Relaxed structures: Fm-3m Pt(111) on P-6m2 NbN(10-10)

6 cells of Pt(111) on 5 of NbN(10-10), with [10-1] along [0001]; the film is strained by +3.2% and +1.9% in the plane and −3.1% along its normal. The learned potential PET-MAD placed the film on the substrate, for up to three pairs of terminations. DFT then relaxed up to 6 Å on each side of the interface, with the rest of the substrate held and the rest of the film rigid, and the same atoms of each slab alone.

The interface (N25Nb25Pt36), relaxed in r2SCAN+rVV10:
86
Lattice="2.8728 0 0 0 14.7403 0 0 0 38.4" pbc="T T F"
Nb 2.872 2.946 7.237
Nb 2.872 5.895 7.237
Nb 2.872 8.843 7.237
Nb 2.872 11.791 7.237
Nb 2.872 14.739 7.237
N 1.434 1.471 8.079
N 1.434 4.419 8.079
N 1.434 7.367 8.079
N 1.434 10.315 8.079
N 1.434 13.263 8.079
Nb 2.872 1.473 9.763
Nb 2.872 4.421 9.763
Nb 2.872 7.369 9.763
Nb 2.872 10.317 9.763
Nb 2.872 13.265 9.763
N 1.434 -0.001 10.624
N 1.434 2.947 10.624
N 1.434 5.895 10.624
N 1.434 8.843 10.624
N 1.434 11.791 10.624
Nb 0 0 12.328
Nb 0 2.948 12.328
Nb 0 5.896 12.328
Nb 0 8.844 12.328
Nb 0 11.792 12.328
N 1.436 1.474 13.179
N 1.436 4.422 13.179
N 1.436 7.37 13.179
N 1.436 10.318 13.179
N 1.436 13.266 13.179
Nb 0.002 1.475 14.873
Nb 2.868 4.423 14.867
Nb 2.868 7.372 14.877
Nb 0.003 10.321 14.903
Nb 0.007 13.26 14.899
N 1.446 0.001 15.721
N 1.433 2.955 15.711
N 1.424 5.894 15.714
N 1.438 8.841 15.736
N 1.445 11.789 15.783
Nb 0.015 0.012 17.439
Nb 2.872 2.957 17.426
Nb 2.849 5.884 17.424
Nb 2.861 8.826 17.46
Nb 0.025 11.787 17.531
N 1.43 1.513 18.023
N 1.443 4.426 18.061
N 1.366 7.321 18.067
N 1.458 10.248 18.121
N 1.47 13.331 18.097
Pt 1.254 1.879 20.005
Pt 0.77 7.062 20.011
Pt 1.741 4.521 20.069
Pt 1.683 9.588 20.093
Pt 1.611 14.019 20.051
Pt 0.191 11.813 20.302
Pt 0.305 0.496 22.226
Pt 1.796 2.963 22.327
Pt 0.363 5.419 22.264
Pt 1.911 7.86 22.301
Pt 0.381 10.24 22.471
Pt 1.728 12.78 22.483
Pt 1.778 1.33 24.504
Pt 0.349 3.774 24.545
Pt 1.809 6.184 24.509
Pt 0.403 8.602 24.575
Pt 1.816 11.12 24.603
Pt 0.344 13.653 24.578
Pt 0.369 2.114 26.734
Pt 1.805 4.571 26.734
Pt 0.369 7.027 26.734
Pt 1.805 9.484 26.734
Pt 0.369 11.941 26.734
Pt 1.805 14.398 26.734
Pt 0.371 0.469 28.91
Pt 1.808 2.926 28.91
Pt 0.371 5.383 28.91
Pt 1.808 7.84 28.91
Pt 0.371 10.296 28.91
Pt 1.808 12.753 28.91
Pt 1.811 1.283 31.125
Pt 0.375 3.739 31.125
Pt 1.811 6.196 31.125
Pt 0.375 8.653 31.125
Pt 1.811 11.11 31.125
Pt 0.375 13.566 31.125

The strained slab of Fm-3m Pt(111) alone (Pt36), relaxed in r2SCAN+rVV10:
36
Lattice="2.8728 0 0 0 14.7403 0 0 0 24" pbc="T T F"
Pt 0.367 2.13 6.539
Pt 1.803 4.587 6.539
Pt 0.367 7.043 6.54
Pt 1.804 9.5 6.54
Pt 0.368 11.956 6.54
Pt 1.804 14.414 6.54
Pt 0.365 0.47 8.758
Pt 1.801 2.927 8.759
Pt 0.365 5.383 8.759
Pt 1.801 7.84 8.759
Pt 0.365 10.297 8.759
Pt 1.802 12.754 8.758
Pt 1.8 1.278 10.92
Pt 0.364 3.734 10.921
Pt 1.8 6.191 10.921
Pt 0.363 8.648 10.92
Pt 1.8 11.105 10.92
Pt 0.363 13.562 10.92
Pt 0.363 2.099 13.089
Pt 1.8 4.556 13.089
Pt 0.363 7.012 13.089
Pt 1.8 9.469 13.089
Pt 0.363 11.926 13.089
Pt 1.8 14.382 13.089
Pt 0.366 0.454 15.265
Pt 1.802 2.911 15.265
Pt 0.366 5.368 15.265
Pt 1.802 7.824 15.265
Pt 0.366 10.281 15.265
Pt 1.802 12.738 15.265
Pt 1.806 1.268 17.48
Pt 0.37 3.724 17.48
Pt 1.806 6.181 17.48
Pt 0.37 8.638 17.48
Pt 1.806 11.094 17.48
Pt 0.37 13.551 17.48
